Relaxed crystal structures

FeGe2 (C2/m), relaxed in r2SCAN:
{"group": "C2/m", "cell": {"a": 7.097, "b": 4.105, "c": 10.001, "beta": 90.96}, "sites": [["Fe", "2a", 0, 0, 0], ["Fe", "4i", 0.3254, 0, 0.666], ["Ge", "4i", 0.0039, 0, 0.2506], ["Ge", "4i", 0.3318, 0, 0.9165], ["Ge", "4i", 0.3413, 0, 0.4156]]}

CrGe2 (P6222), no spin, relaxed in r2SCAN:
{"group": "P6_222", "cell": {"a": 4.64, "c": 6.568}, "sites": [["Cr", "3d", 0.5, 0, 0.5], ["Ge", "6j", 0.1681, 0.3362, 0.5]]}

FeGa2Ge (P42nm), relaxed in r2SCAN:
{"group": "P4_2nm", "cell": {"a": 6.198, "c": 6.458}, "sites": [["Fe", "4c", 0.3414, 0.3414, 0], ["Ga", "4b", 0, 0.5, -0.0235], ["Ge", "4c", 0.1413, 0.1413, 0.2438], ["Ga", "4c", 0.1529, 0.1529, 0.7335]]}

Fe3Ni17Ge4 (P-62m), relaxed in r2SCAN:
{"group": "P-62m", "cell": {"a": 8.66, "c": 4.099}, "sites": [["Ge", "1a", 0, 0, 0], ["Ni", "2c", "1/3", "2/3", 0], ["Fe", "3f", 0.489, 0, 0], ["Ni", "6j", 0.1698, 0.336, 0], ["Ge", "3g", 0.6723, 0, 0.5], ["Ni", "3g", 0.1695, 0, 0.5], ["Ni", "6k", 0.4954, 0.6633, 0.5]]}

FeGa2Ge (P21/c), relaxed in r2SCAN:
{"group": "P2_1/n", "cell": {"a": 6.243, "b": 6.234, "c": 6.398, "beta": 88.04}, "sites": [["Fe", "4e", 0.3417, 0.3418, 0.007], ["Ga", "2c", 0.5, 0, 0.5], ["Ga", "2b", 0.5, 0, 0], ["Ge", "4e", 0.1424, 0.1441, 0.2561], ["Ga", "4e", 0.1533, 0.1523, 0.7449]]}

Mn2FeGe (I-4m2), relaxed in r2SCAN:
{"group": "I-4m2", "cell": {"a": 3.663, "c": 7.73}, "sites": [["Ge", "2a", 0, 0, 0], ["Mn", "2b", 0, 0, 0.5], ["Mn", "2c", 0, 0.5, 0.25], ["Fe", "2d", 0, 0.5, 0.75]]}

Mn5FeGe2 (P-4m2), relaxed in r2SCAN:
{"group": "P-4m2", "cell": {"a": 3.71, "c": 7.59}, "sites": [["Fe", "1a", 0, 0, 0], ["Mn", "1b", 0.5, 0.5, 0], ["Mn", "1c", 0.5, 0.5, 0.5], ["Mn", "1d", 0, 0, 0.5], ["Ge", "2g", 0, 0.5, 0.2489], ["Mn", "2g", 0, 0.5, 0.7479]]}

Fe3Ge2Te6 (P-31c), relaxed in r2SCAN:
{"group": "P-31c", "cell": {"a": 7.019, "c": 13.909}, "sites": [["Fe", "4f", "1/3", "2/3", -0.0023], ["Fe", "2c", "1/3", "2/3", 0.25], ["Ge", "4e", 0, 0, 0.0872], ["Te", "12i", 0.3588, -0.008, 0.1254]]}

YFeGe (Cmcm), relaxed in r2SCAN:
{"group": "Cmcm", "cell": {"a": 4.302, "b": 7.542, "c": 7.113}, "sites": [["Y", "4a", 0, 0, 0], ["Fe", "4c", 0, 0.3513, 0.25], ["Ge", "4c", 0, 0.6738, 0.25]]}

FeNi5Ge2 (I41/amd), relaxed in r2SCAN:
{"group": "I4_1/amd", "origin": 1, "cell": {"a": 5.133, "c": 13.732}, "sites": [["Fe", "4a", 0, 0, 0], ["Ni", "4b", 0, 0, 0.5], ["Ge", "8e", 0, 0, 0.2486], ["Ni", "16f", 0.2498, 0.25, 0.125]]}
